Relaxed point defects in Lu2GeO5 (C2/c)

Each is one defect in a periodic cell, named by the atoms that it adds and removes. Nearby atoms may have rearranged, and its site needn't be the most stable one. Unless it was free, the lattice is the bulk crystal's, which may come from another functional.

Lu in place of one O atom (Ge12Lu25O59, charge -1), loosely relaxed in r2SCAN:
96
Lattice="-5.4057 0 8.7449 -7.343 10.1011 0.0128 -7.343 -10.1011 0.0128" pbc="T T T"
Lu -8.095 -1.627 0.209
Lu -8.305 -8.656 0.304
O -3.201 -3.046 0.329
Lu -8.105 5.08 0.309
Lu -12.927 2.682 0.463
O -3.19 3.77 0.483
O -10.75 0.598 0.585
O -8.154 -3.845 0.814
O -8.11 2.839 0.907
O -8.137 9.461 1.025
O -6.81 6.701 1.128
O -6.064 -5.542 1.151
O -6.949 0.04 1.157
Lu -10.179 -4.245 1.388
O -10.02 -2.009 1.452
Lu -2.84 -1.161 1.519
O -5.497 2.306 1.542
Lu -10.056 2.519 1.555
Ge -4.011 -3.94 1.743
O -12.819 -1.111 1.715
O -2.666 1.258 1.691
Ge -3.796 2.658 1.713
O -10.136 4.698 1.658
Ge -11.138 -0.659 1.753
Ge -6.316 -0.544 2.696
O -12.088 2.263 2.688
Ge -6.284 6.128 2.708
O -11.923 -4.374 2.79
Lu -6.991 -4.229 2.763
O -4.626 -0.972 2.796
Ge -13.958 2.592 2.835
O -7.445 4.782 2.8
O -7.357 -1.979 2.861
O -10.19 7.062 2.953
Lu -14.506 -0.834 3.123
Lu -7.103 2.625 3.088
O -10.746 -6.87 3.339
O -10.48 -0.074 3.265
O -9.144 -4.091 3.392
O -9.214 2.601 3.516
O -9.252 9.489 3.605
O -14.553 1.243 3.845
O -14.076 3.994 3.933
Lu -9.468 5.128 3.927
O -14.132 -2.817 3.95
O -6.64 0.622 3.978
Lu -9.281 -1.801 4.055
Lu -9.411 -8.519 4.154
Lu -10.742 -4.996 4.634
Lu -10.845 1.706 4.626
Lu -10.861 8.519 4.634
O -5.815 -3.716 4.741
O -13.072 -0.518 4.86
O -6.222 2.984 5.042
O -10.763 -2.767 5.224
O -10.885 4.001 5.161
O -10.865 -9.431 5.414
O -9.413 -6.644 5.414
O -9.792 6.828 5.494
O -9.621 -0.003 5.555
O -12.685 -4.666 5.749
Lu -12.836 -2.482 5.739
O -8.361 4.66 5.651
Lu -12.896 4.349 5.755
O -8.106 -2.301 5.891
Ge -13.798 0.71 5.916
Lu -5.562 1.104 5.887
O -12.705 2.119 5.923
Ge -6.39 -2.631 6.017
O -5.36 -1.177 5.996
O -15.526 0.939 6.044
Ge -14.086 -5.878 6.318
Ge -8.913 -6.034 6.965
Ge -16.331 -2.838 7.01
O -14.651 -2.332 7.079
Ge -9.053 0.57 7.104
O -10.155 -4.77 7.166
O -7.346 1.017 7.204
Lu -9.837 4.172 7.243
O -14.613 4.59 7.159
Lu -9.787 -2.558 7.32
Lu -17.081 0.597 7.346
O -10.109 1.988 7.286
O -17.404 -1.473 7.441
O -13.322 0.145 7.561
O -13.192 6.832 7.58
O -11.918 -2.58 7.79
O -11.932 4.116 7.828
O -12.525 -7.104 7.869
Lu -12.339 -4.798 8.093
O -16.716 -4.018 8.249
O -19.111 0.644 8.231
O -16.498 2.779 8.175
O -9.377 -0.604 8.368
Lu -12.111 1.822 8.422
Lu -12.018 8.464 8.546

Lu in place of one O atom (Ge12Lu25O59, charge -3), loosely relaxed in r2SCAN:
96
Lattice="-5.4057 0 8.7449 -7.343 10.1011 0.0128 -7.343 -10.1011 0.0128" pbc="T T T"
O -6.69 -6.652 0.056
Lu -8.304 -1.586 0.145
O -11.236 2.142 0.15
Lu -8.004 -8.369 0.174
O -3.236 -2.794 0.224
Lu -8.123 4.913 0.153
O -10.208 -0.191 0.302
O -3.364 3.784 0.45
O -8.177 -3.94 0.812
O -8.032 2.794 0.887
O -6.762 6.587 0.957
O -8.111 9.49 0.969
O -7.11 0.006 1.15
O -5.417 -4.329 1.325
Lu -2.843 -0.865 1.431
O -2.605 1.304 1.375
Lu -12.349 3.439 1.398
Lu -10.188 -4.447 1.489
O -12.797 -0.989 1.55
O -5.446 2.151 1.508
Ge -11.03 6.187 1.504
Lu -9.754 1.739 1.6
Ge -11.074 -0.882 1.698
Ge -3.758 2.596 1.697
O -10.135 4.644 1.69
O -10.071 -2.32 1.8
Ge -6.359 -0.582 2.635
Ge -6.305 6.186 2.603
Ge -7.424 -7.392 2.694
O -4.648 -0.954 2.732
O -11.984 -4.425 2.846
Lu -7.159 -4.22 2.833
O -11.53 2.125 2.8
O -7.425 4.823 2.836
O -7.349 -2.034 2.896
Lu -14.484 -0.5 3.015
O -10.211 -0.05 3.04
O -10.451 6.915 3.01
Lu -6.953 2.693 3.073
O -10.839 -6.921 3.357
O -13.521 3.971 3.36
O -9.19 -4.191 3.54
O -9.256 9.552 3.496
O -9.001 2.606 3.602
O -14.163 -2.646 3.723
O -6.761 0.592 3.875
Lu -9.328 -1.869 4.002
Lu -9.393 4.994 3.967
O -14.634 1.432 4.078
Lu -9.437 -8.358 4.448
Lu -10.795 8.54 4.601
O -6.037 -3.922 4.733
Lu -10.721 1.76 4.657
Lu -10.801 -5.028 4.79
O -13.162 -0.486 4.83
O -6.006 2.894 5.015
O -10.967 -2.65 5.07
O -10.872 4.019 5.172
O -10.904 -9.546 5.37
O -9.74 6.768 5.471
Lu -13.016 -2.476 5.638
O -9.733 -0.125 5.644
Lu -12.979 4.173 5.614
O -5.42 -1.369 5.723
Lu -5.624 0.838 5.742
O -8.178 -2.276 5.843
O -8.245 4.545 5.77
O -9.723 -6.731 5.875
O -12.813 -4.687 5.933
Ge -13.872 0.741 5.908
O -12.661 2.061 5.928
Ge -6.508 -2.752 5.955
O -15.608 0.846 6.213
Ge -13.983 -6.144 6.392
O -10.209 -4.379 6.873
Ge -16.417 -2.794 7.029
O -14.745 -2.293 7.026
O -14.661 4.43 7.035
Lu -9.976 -2.261 7.142
Ge -9.042 0.646 7.09
O -7.336 1.006 7.142
O -10.088 2.072 7.163
Lu -9.868 4.239 7.245
O -17.575 -1.485 7.335
Ge -9.14 -5.888 7.459
O -13.291 0.157 7.52
Lu -17.213 0.679 7.538
O -13.337 6.831 7.559
O -12.061 -2.423 7.708
O -11.961 4.079 7.73
O -12.04 -9.514 7.803
Lu -12.136 -4.641 8.107
O -16.671 -3.974 8.303
O -9.557 -0.414 8.396
Lu -12.056 1.757 8.366
Lu -12.149 8.448 8.461

Lu in place of one O atom (Ge12Lu25O59, charge +2, atomic moments summing to 0.8 μB), loosely relaxed in r2SCAN:
96
Lattice="-5.4057 0 8.7449 -7.343 10.1011 0.0128 -7.343 -10.1011 0.0128" pbc="T T T"
Lu -8.506 -8.351 0.204
Lu -8.037 -1.736 0.292
O -3.034 3.654 0.334
Lu -8.038 5.028 0.344
O -3.253 -2.91 0.397
O -10.835 0.583 0.429
O -6.902 -6.901 0.701
O -8.175 9.597 0.797
O -8.143 -4.028 0.917
Lu -12.923 1.461 0.887
O -8.077 2.736 0.946
O -6.768 -0.046 1.062
O -6.82 6.838 1.133
O -10.055 -2.115 1.445
Lu -2.882 -0.966 1.412
Lu -10.188 -4.371 1.462
O -5.487 -4.402 1.52
O -12.852 -0.768 1.491
Lu -10.058 2.513 1.487
O -10.033 4.661 1.489
Ge -11.072 -0.712 1.621
O -5.479 2.44 1.554
O -2.773 1.267 1.663
Ge -3.783 2.74 1.669
Ge -11.12 6.058 1.652
Ge -6.29 -0.613 2.65
O -14.665 1.488 2.624
O -12.089 2.417 2.743
O -7.454 4.803 2.743
Ge -6.295 6.151 2.676
O -11.969 -4.443 2.835
O -7.461 -1.96 2.803
O -4.628 -1.137 2.798
Ge -13.834 3.168 2.78
Lu -7.194 -4.145 3.008
Lu -14.519 -0.821 3.001
O -10.404 -6.622 3.116
O -10.492 0.012 3.106
Lu -7.1 2.624 3.057
O -10.485 6.708 3.165
O -9.222 9.407 3.45
O -9.27 -4.004 3.51
O -9.231 2.713 3.503
Lu -9.31 -8.426 3.944
O -14.105 -2.794 3.927
O -6.719 0.573 3.873
Lu -9.392 -1.74 4.066
Lu -9.333 5.014 4.107
O -14.487 3.829 4.319
Lu -10.832 1.78 4.617
Lu -10.777 8.425 4.62
Lu -10.81 -5.016 4.722
O -5.899 -3.831 4.776
O -13.199 -0.48 4.779
O -5.891 2.958 4.864
O -10.832 -9.485 5.124
O -10.881 4.02 5.248
O -10.865 -2.731 5.27
O -9.678 0.045 5.469
O -9.614 6.766 5.562
O -9.753 -6.881 5.661
Lu -5.555 0.933 5.695
O -15.416 1.016 5.691
Lu -12.942 -2.535 5.8
O -8.144 -2.262 5.85
Lu -12.945 4.285 5.894
O -8.127 4.423 5.85
O -12.688 -4.716 6.039
Ge -6.457 -2.693 6.003
O -5.334 -1.304 5.967
Ge -13.734 0.656 6.012
O -12.658 2.065 5.953
Ge -13.8 -6.197 6.358
Ge -9.044 0.617 6.996
Lu -17.083 0.815 6.997
O -7.346 1.084 7.035
Ge -9.051 -6.169 7.127
Ge -16.344 -2.763 7.127
O -10.076 -4.723 7.229
O -14.658 -2.293 7.203
Lu -9.837 -2.513 7.3
O -17.43 -1.338 7.307
O -10.105 2.014 7.264
Lu -9.822 4.197 7.271
O -14.689 4.269 7.316
O -13.387 0.115 7.644
O -13.299 6.739 7.568
O -11.907 -9.269 7.799
O -11.924 -2.649 7.86
O -11.924 4.084 7.879
O -16.749 -3.978 8.34
O -9.37 -0.549 8.263
Lu -12.068 -4.883 8.386
Lu -12.053 1.772 8.44
O -16.907 2.746 8.377
Lu -12.132 8.491 8.366

Lu in place of one O atom (Ge12Lu25O59, charge +4, atomic moments summing to 0.6 μB), loosely relaxed in r2SCAN:
96
Lattice="-5.4057 0 8.7449 -7.343 10.1011 0.0128 -7.343 -10.1011 0.0128" pbc="T T T"
Lu -5.637 -6.932 0.289
Lu -8.337 -1.418 0.257
Lu -8.072 4.838 0.293
O -10.321 0.197 0.36
O -3.198 3.798 0.449
Lu -8.207 -8.696 0.475
O -3.444 -2.981 0.455
O -8.178 9.368 0.809
O -8.202 -3.678 0.951
O -8.016 2.699 1.03
O -6.875 6.574 1.134
O -6.968 0.002 1.221
O -5.575 -4.785 1.371
Lu -2.969 -1.044 1.45
O -10.068 4.487 1.364
Lu -10.229 -4.268 1.489
O -12.868 -0.994 1.514
Lu -9.987 2.212 1.543
O -2.738 1.205 1.642
O -5.418 2.306 1.648
Ge -11.181 5.839 1.61
Ge -11.174 -0.65 1.697
Ge -3.728 2.696 1.708
O -10.112 -2.063 1.804
O -12.126 2.482 2.237
Ge -6.303 6.052 2.72
O -4.689 -1.169 2.802
Ge -6.339 -0.591 2.764
O -11.967 -4.5 2.851
O -14.86 1.295 2.92
O -7.423 4.707 2.945
Lu -7.172 -4.068 2.966
Lu -14.592 -0.942 2.958
O -7.467 -1.909 3.074
O -10.552 0.253 3.095
Ge -13.674 2.628 3.144
Lu -7.034 2.584 3.125
O -10.668 6.463 3.176
O -10.51 -6.793 3.256
O -9.239 -4.103 3.518
O -9.334 9.24 3.467
O -9.174 2.696 3.555
O -6.814 -5.989 3.948
O -14.117 -2.855 3.925
O -6.57 0.621 4.019
Lu -9.487 -8.594 4.069
Lu -9.425 -1.753 4.062
Lu -9.303 4.984 4.145
Lu -10.803 -5.043 4.679
O -5.766 -3.632 4.714
O -13.304 -0.491 4.69
Lu -10.913 8.311 4.652
Lu -10.619 1.778 4.782
O -12.896 2.153 4.961
O -5.813 2.959 5.064
O -10.868 -2.768 5.3
O -10.803 3.993 5.31
O -10.84 -9.637 5.35
O -9.425 0.021 5.478
O -9.593 6.727 5.526
O -9.678 -6.779 5.565
Lu -12.946 -2.358 5.73
Ge -13.773 0.789 5.798
O -15.492 1.063 5.807
Lu -12.85 4.466 5.769
O -8.177 -2.452 5.913
Lu -5.497 0.928 5.892
O -12.764 -4.565 6.072
Ge -6.463 -2.699 6.052
O -8.097 4.362 6.065
O -5.422 -1.264 6.221
Ge -13.739 -6.048 6.328
Ge -8.922 -6.17 7.011
Ge -16.354 -2.771 7.083
O -14.7 -2.185 7.145
Ge -8.912 0.626 7.056
O -10.108 1.955 7.148
O -14.597 4.35 7.119
Lu -9.833 -2.484 7.304
O -17.527 -1.45 7.334
Lu -17.042 0.657 7.286
O -7.252 1.186 7.27
O -13.15 0.398 7.384
Lu -9.848 4.187 7.384
O -10.158 -4.913 7.465
O -13.131 6.511 7.454
O -11.996 -2.281 7.806
O -11.963 3.874 7.808
O -13.069 -6.409 7.995
O -11.702 -8.829 8.07
Lu -12.248 -4.298 8.272
O -16.765 -3.926 8.344
O -9.351 -0.561 8.265
O -16.496 2.631 8.265
Lu -12.055 8.219 8.474
Lu -11.937 1.742 8.586

Lu in place of one O atom (Ge12Lu25O59, charge -2, atomic moments summing to 0.6 μB), loosely relaxed in r2SCAN:
96
Lattice="-5.4057 0 8.7449 -7.343 10.1011 0.0128 -7.343 -10.1011 0.0128" pbc="T T T"
Lu -8.065 -8.361 0.148
O -11.227 2.145 0.138
O -6.721 -6.641 0.23
O -3.208 -2.773 0.223
Lu -8.3 -1.584 0.151
Lu -8.12 4.921 0.17
O -10.222 -0.2 0.301
O -3.312 3.779 0.419
O -8.173 -3.95 0.816
O -8.047 2.787 0.878
O -6.776 6.62 0.979
O -8.105 9.54 0.993
O -7.111 0.029 1.15
O -5.396 -4.281 1.338
Lu -2.857 -0.85 1.432
O -2.622 1.301 1.363
Lu -12.252 3.515 1.373
Lu -10.195 -4.439 1.485
O -5.444 2.186 1.511
Ge -11.009 6.231 1.515
O -12.818 -0.977 1.563
Lu -9.758 1.722 1.59
Ge -11.092 -0.887 1.698
Ge -3.753 2.613 1.671
O -10.148 4.665 1.683
O -10.085 -2.32 1.818
Ge -6.361 -0.564 2.632
Ge -6.303 6.155 2.605
Ge -7.392 -7.402 2.709
O -4.656 -0.962 2.735
O -11.988 -4.465 2.844
Lu -7.134 -4.15 2.821
O -11.581 2.143 2.781
O -7.442 4.806 2.8
O -7.373 -2.002 2.884
O -10.243 -0.036 3.038
O -10.421 6.926 3.024
Lu -14.509 -0.63 3.05
Lu -6.979 2.681 3.056
O -10.705 -6.9 3.305
O -13.595 3.978 3.368
O -9.162 -4.229 3.517
O -9.277 9.538 3.51
O -9.031 2.608 3.585
O -14.174 -2.715 3.767
O -6.775 0.596 3.879
Lu -9.341 -1.843 4.008
O -14.605 1.387 4.002
Lu -9.376 4.992 3.981
Lu -9.45 -8.419 4.433
Lu -10.746 1.768 4.641
Lu -10.817 8.512 4.618
O -6.015 -3.907 4.736
Lu -10.781 -5.036 4.782
O -13.173 -0.519 4.838
O -5.958 2.9 4.958
O -10.964 -2.669 5.062
O -10.878 4.025 5.166
O -10.907 -9.559 5.376
O -9.737 6.751 5.491
O -9.743 -0.12 5.632
Lu -12.982 4.191 5.648
Lu -13.008 -2.506 5.666
O -5.429 -1.358 5.741
Lu -5.628 0.844 5.735
O -8.181 -2.277 5.834
O -8.214 4.505 5.778
O -9.708 -6.753 5.855
Ge -13.86 0.719 5.912
O -12.685 2.066 5.911
O -12.794 -4.708 5.958
Ge -6.512 -2.748 5.964
O -15.599 0.851 6.179
Ge -13.937 -6.183 6.367
O -10.192 -4.385 6.863
Ge -16.421 -2.79 7.045
O -14.748 -2.293 7.041
Lu -9.968 -2.268 7.142
Ge -9.058 0.65 7.079
O -7.348 1.015 7.125
O -14.677 4.443 7.059
O -10.101 2.077 7.154
Lu -9.863 4.246 7.233
O -17.585 -1.481 7.339
Ge -9.151 -5.9 7.444
O -13.285 0.15 7.523
Lu -17.208 0.683 7.527
O -13.339 6.838 7.569
O -12.055 -2.444 7.722
O -11.965 4.088 7.729
O -12.046 -9.474 7.809
Lu -12.117 -4.656 8.128
O -16.684 -3.972 8.314
O -9.562 -0.411 8.388
Lu -12.06 1.763 8.363
Lu -12.159 8.47 8.462

Lu in place of one Ge atom (Ge11Lu25O60, charge -1), loosely relaxed in r2SCAN:
96
Lattice="-5.4057 0 8.7449 -7.343 10.1011 0.0128 -7.343 -10.1011 0.0128" pbc="T T T"
Lu -8.094 -1.69 0.303
Lu -8.012 4.971 0.329
Lu -8.095 -8.468 0.366
O -3.341 -2.896 0.44
O -10.534 0.457 0.439
O -3.199 3.846 0.388
O -8.138 -3.939 0.893
O -8.066 2.723 0.889
O -8.214 9.367 0.891
O -7.197 -6.627 1.123
O -6.84 6.717 1.147
O -6.919 0.03 1.21
Lu -10.194 -4.265 1.429
Lu -2.933 -0.926 1.447
Lu -10.14 2.467 1.39
O -10.047 -2.07 1.487
O -2.711 1.269 1.516
O -5.406 2.32 1.512
O -9.952 4.681 1.547
O -5.443 -4.597 1.601
O -12.818 -1.016 1.561
Ge -3.715 2.723 1.642
Ge -11.111 -0.651 1.69
Ge -11.111 6.026 1.684
Ge -6.332 -0.607 2.749
Ge -6.273 6.105 2.699
O -11.93 -4.437 2.831
O -4.663 -1.111 2.84
O -11.645 2.194 2.803
Lu -13.593 2.801 2.832
O -7.369 4.705 2.801
O -7.456 -1.976 2.88
O -14.922 1.227 2.856
Lu -7.097 2.495 2.931
Lu -7.17 -4.175 2.993
Lu -14.584 -0.891 2.956
O -10.481 -6.76 3.198
O -10.517 6.683 3.206
O -10.514 -0.132 3.26
O -9.269 -4.021 3.491
O -9.121 2.708 3.526
O -9.33 9.346 3.521
O -14.127 -2.878 3.967
O -6.715 0.557 4.006
Lu -9.379 -8.524 4.091
Lu -9.365 -1.782 4.102
Lu -9.314 4.982 4.05
O -6.944 -5.943 4.197
Lu -10.682 1.747 4.644
Lu -10.766 -5.012 4.682
O -5.773 -3.656 4.742
O -5.862 2.937 4.699
Lu -10.853 8.416 4.707
O -13.352 -0.504 4.79
O -10.872 -9.476 5.316
O -10.87 -2.733 5.289
O -10.834 4.059 5.25
O -9.54 -0.012 5.546
O -9.584 6.751 5.546
O -9.649 -6.74 5.582
O -12.729 2.118 5.725
Lu -12.941 -2.45 5.812
Lu -12.915 4.387 5.835
O -12.706 -4.649 5.918
O -8.16 -2.393 5.929
Lu -5.56 1.003 5.883
O -15.499 1.068 5.941
O -8.117 4.419 5.89
Ge -13.76 -6.073 5.976
Ge -6.441 -2.672 6.047
Ge -13.785 0.706 5.992
O -5.404 -1.228 6.057
Ge -9.013 -6.11 7.101
Ge -16.348 -2.727 7.102
Ge -9.004 0.614 7.098
O -14.664 -2.263 7.207
O -7.324 1.051 7.241
O -10.09 2.025 7.207
O -10.126 -4.724 7.273
Lu -9.905 -2.52 7.337
O -17.461 -1.351 7.271
Lu -9.841 4.23 7.294
O -14.659 4.402 7.263
O -13.116 -6.835 7.425
Lu -17.203 0.852 7.37
O -13.17 0.096 7.535
O -13.175 6.688 7.544
O -11.968 -2.642 7.874
O -11.905 4.021 7.868
O -11.926 -9.408 7.955
O -16.787 -3.919 8.318
O -9.522 -0.534 8.328
Lu -11.994 1.754 8.448
O -16.822 2.832 8.36
Lu -12.07 8.496 8.448
Lu -12.108 -5.04 8.465

Ge in place of one O atom (Ge13Lu24O59, charge +2), loosely relaxed in r2SCAN:
96
Lattice="-5.4057 0 8.7449 -7.343 10.1011 0.0128 -7.343 -10.1011 0.0128" pbc="T T T"
Lu -8.173 -1.604 0.331
Lu -8.088 4.909 0.315
Lu -8.295 -8.638 0.412
O -3.321 -2.93 0.408
O -10.512 0.405 0.431
O -3.324 3.856 0.497
O -8.135 9.413 0.797
O -8.191 -3.918 0.943
O -8.104 2.71 0.992
O -6.887 -0.004 1.169
O -6.844 6.594 1.166
O -5.521 -4.483 1.453
Lu -10.256 -4.267 1.489
Lu -2.914 -1.015 1.45
O -10.064 4.589 1.516
O -10.056 -2.074 1.63
O -12.822 -1.023 1.552
O -2.77 1.256 1.604
O -5.505 2.308 1.601
Lu -10.114 2.354 1.562
Ge -11.149 5.993 1.639
Ge -11.12 -0.655 1.707
Ge -3.822 2.708 1.721
Ge -13.567 2.727 2.458
Ge -6.305 -0.607 2.71
O -14.834 1.409 2.699
O -4.632 -1.101 2.834
Ge -6.309 6.081 2.764
O -11.967 -4.446 2.916
O -7.436 -1.964 2.892
O -11.924 2.21 2.874
Lu -7.161 -4.155 2.973
Lu -14.502 -0.808 2.978
O -7.425 4.722 2.962
Lu -7.121 2.56 3.077
O -10.451 0.026 3.192
O -10.572 6.658 3.173
O -10.583 -6.798 3.283
O -9.238 -4.087 3.533
O -9.246 9.383 3.471
O -9.207 2.686 3.575
O -14.037 3.895 3.735
O -14.124 -2.789 3.937
Lu -9.387 -8.503 4.045
O -6.673 0.562 3.977
Lu -9.372 -1.756 4.064
Lu -9.369 4.993 4.117
Lu -10.768 -4.999 4.738
Lu -10.76 1.732 4.725
Lu -10.797 8.428 4.662
O -5.944 -3.818 4.807
O -13.253 -0.443 4.774
O -5.965 2.899 5.037
O -10.823 -9.537 5.309
O -10.891 -2.715 5.257
O -10.861 4.026 5.294
O -9.595 6.78 5.535
O -9.625 -6.775 5.593
O -9.615 -0.023 5.586
Lu -12.94 4.241 5.728
Lu -12.95 -2.412 5.769
Lu -5.545 0.877 5.802
O -15.46 1.043 5.818
O -8.137 -2.267 5.892
O -12.673 2.071 5.912
Ge -13.761 0.693 6.019
O -8.194 4.464 5.99
O -12.761 -4.662 6.077
Ge -6.462 -2.71 6.076
O -5.322 -1.327 6.089
Ge -13.873 -6.068 6.276
Ge -8.977 -6.075 7.065
O -10.016 -4.628 7.145
Ge -16.357 -2.761 7.11
Ge -8.989 0.63 7.097
O -14.681 -2.27 7.206
O -7.271 1.015 7.209
O -14.621 4.333 7.186
Lu -9.837 -2.415 7.28
O -17.485 -1.38 7.33
Lu -17.02 0.717 7.266
O -10.078 2.02 7.269
Lu -9.911 4.221 7.374
O -13.316 0.114 7.612
O -13.304 6.68 7.621
O -11.964 -2.465 7.835
O -11.758 -8.817 7.948
O -11.982 4.004 7.856
O -13.516 -6.538 7.968
Lu -12.156 -4.546 8.3
O -16.656 2.742 8.337
O -16.857 -3.886 8.363
O -9.411 -0.52 8.355
Ge -11.28 -7.086 8.549
Lu -12.054 1.765 8.477
Lu -12.023 8.231 8.512

Ge in place of one O atom (Ge13Lu24O59, charge +4), loosely relaxed in r2SCAN:
96
Lattice="-5.4057 0 8.7449 -7.343 10.1011 0.0128 -7.343 -10.1011 0.0128" pbc="T T T"
Lu -8.106 -8.564 0.335
Lu -8.145 -1.591 0.286
O -10.507 0.45 0.345
O -3.46 -2.91 0.443
Lu -8.022 4.88 0.356
O -3.289 3.879 0.467
O -8.206 9.405 0.84
O -8.146 -3.906 0.914
Ge -5.632 -6.86 0.98
O -8.022 2.66 1.012
O -6.827 6.666 1.084
O -6.862 -0.04 1.164
O -5.431 -4.918 1.384
Lu -2.96 -0.929 1.439
Lu -10.247 -4.213 1.456
O -12.835 -0.981 1.504
O -9.977 4.568 1.489
Ge -11.143 -0.592 1.637
O -2.646 1.303 1.607
Lu -9.988 2.293 1.555
Ge -11.101 5.926 1.627
O -10.038 -1.989 1.667
O -5.383 2.278 1.677
Ge -3.703 2.738 1.732
O -12.119 2.579 2.545
Ge -6.323 -0.622 2.736
Ge -6.284 6.085 2.662
O -7.414 4.724 2.82
O -11.949 -4.464 2.864
Lu -7.21 -4.153 2.949
O -7.452 -1.985 2.876
O -4.65 -1.097 2.854
Lu -14.578 -0.933 2.909
O -14.762 1.37 2.881
O -10.552 0.247 3.099
Lu -7.044 2.566 3.089
O -10.669 6.562 3.2
O -10.458 -6.756 3.285
O -9.241 -4.065 3.513
O -9.292 9.354 3.474
Ge -13.58 2.439 3.605
O -9.177 2.718 3.554
O -14.148 -2.86 3.889
Lu -9.395 -1.71 4.028
O -6.766 0.542 3.977
O -14.202 4.005 3.995
Lu -9.455 -8.57 4.077
Lu -9.331 5.007 4.101
Lu -10.775 -5.026 4.709
O -5.905 -3.752 4.699
O -13.376 -0.507 4.739
Lu -10.83 8.396 4.673
Lu -10.585 1.793 4.808
O -5.867 2.891 4.947
O -10.889 -2.691 5.226
O -10.882 -9.564 5.272
O -12.875 2.057 5.253
O -10.887 4.043 5.28
O -9.512 0.006 5.523
O -9.532 6.768 5.506
Lu -12.963 -2.453 5.7
O -9.803 -6.883 5.763
Lu -5.575 0.853 5.815
O -8.181 -2.339 5.879
O -15.505 1.108 5.889
O -8.17 4.342 5.935
Lu -12.914 4.485 5.896
O -12.778 -4.656 5.997
Ge -6.492 -2.72 6.006
Ge -13.846 0.622 5.99
O -5.387 -1.337 6.073
Ge -13.824 -6.117 6.19
Ge -16.318 -2.681 7.06
Ge -8.964 0.644 7.079
O -10.118 2.017 7.12
Ge -9.069 -6.106 7.154
O -10.112 -4.663 7.215
O -14.658 -2.116 7.152
O -17.482 -1.345 7.24
O -7.298 1.147 7.225
Lu -9.88 -2.418 7.262
Lu -17.225 0.831 7.294
O -14.69 4.179 7.283
Lu -9.853 4.263 7.355
O -13.197 6.503 7.433
O -13.118 0.261 7.517
O -13.282 -6.558 7.826
O -12 -2.519 7.799
O -11.929 -9.34 7.893
O -11.947 3.918 7.851
Lu -12.197 -4.621 8.203
O -16.726 -3.859 8.298
O -9.473 -0.482 8.318
Lu -12.071 8.409 8.403
Lu -11.895 1.734 8.602
O -16.936 2.914 8.582

Ge in place of one O atom (Ge13Lu24O59, charge +6), loosely relaxed in r2SCAN:
96
Lattice="-5.4057 0 8.7449 -7.343 10.1011 0.0128 -7.343 -10.1011 0.0128" pbc="T T T"
Lu -8.198 -1.58 0.267
Lu -8.033 4.811 0.32
Lu -8.301 -8.522 0.414
O -10.473 0.37 0.357
O -3.633 -2.986 0.483
O -3.198 3.819 0.47
Ge -12.645 3.045 0.742
O -8.168 9.465 0.76
O -8.132 -3.869 0.925
O -7.994 2.646 1.014
O -6.834 -0.071 1.087
O -6.879 6.573 1.097
O -5.493 -5.27 1.167
Lu -10.247 -4.228 1.462
O -12.861 -1.028 1.508
Lu -2.974 -1 1.452
O -9.981 4.484 1.516
Lu -9.896 2.168 1.616
Ge -11.14 5.793 1.617
O -10.063 -2.019 1.711
Ge -11.172 -0.633 1.658
O -2.727 1.252 1.669
O -5.411 2.295 1.653
Ge -3.739 2.737 1.746
O -12.184 2.476 2.39
Ge -6.33 -0.623 2.667
Ge -6.306 6.074 2.693
O -11.969 -4.479 2.846
O -14.852 1.478 2.845
O -7.475 -1.954 2.864
O -4.653 -1.048 2.878
Lu -14.598 -0.884 2.913
O -7.443 4.732 2.885
Lu -7.237 -4.107 2.958
O -10.558 0.27 3.083
Lu -7.029 2.626 3.086
O -10.82 6.445 3.207
O -10.51 -6.77 3.301
O -9.24 -4.075 3.52
Ge -13.595 2.483 3.54
O -9.335 9.325 3.494
O -9.156 2.692 3.587
O -14.176 -2.821 3.862
O -6.789 0.563 3.892
O -14.073 4.088 3.936
Lu -9.406 -1.713 4.025
Lu -9.537 -8.588 4.102
Lu -9.333 4.998 4.133
Lu -10.803 -5.011 4.705
O -5.862 -3.629 4.694
O -13.398 -0.479 4.697
Lu -10.906 8.37 4.7
Lu -10.563 1.781 4.849
O -5.895 2.905 4.988
O -10.919 -2.679 5.209
O -12.879 2.076 5.17
O -10.842 3.998 5.302
O -10.947 -9.539 5.429
O -9.46 -0.004 5.515
O -9.624 6.774 5.535
O -9.75 -6.867 5.686
Lu -13.001 -2.42 5.685
Lu -5.701 0.84 5.656
Lu -12.837 4.562 5.849
O -8.199 -2.367 5.884
Ge -13.838 0.667 5.942
O -15.527 1.084 5.891
O -12.788 -4.639 5.986
Ge -6.505 -2.686 6.042
O -8.164 4.384 5.982
Ge -13.824 -6.091 6.238
O -5.422 -1.277 6.211
Ge -8.969 -6.052 7.014
Ge -16.376 -2.683 7.085
O -14.713 -2.133 7.147
Ge -8.913 0.609 7.074
O -10.059 1.984 7.149
O -10.111 -4.687 7.157
Lu -9.916 -2.425 7.236
O -7.226 1.12 7.216
O -14.609 4.261 7.167
O -17.541 -1.329 7.314
Lu -17.127 0.826 7.323
Lu -9.835 4.232 7.388
O -13.169 6.481 7.422
O -13.119 0.287 7.461
O -12.034 -2.474 7.768
O -11.934 3.893 7.831
O -13.279 -6.501 7.901
Lu -12.217 -4.558 8.172
O -16.791 -3.861 8.331
O -9.381 -0.535 8.305
O -16.597 2.903 8.461
Lu -12.064 8.201 8.468
Lu -11.887 1.72 8.569
O -11.547 -8.409 8.71
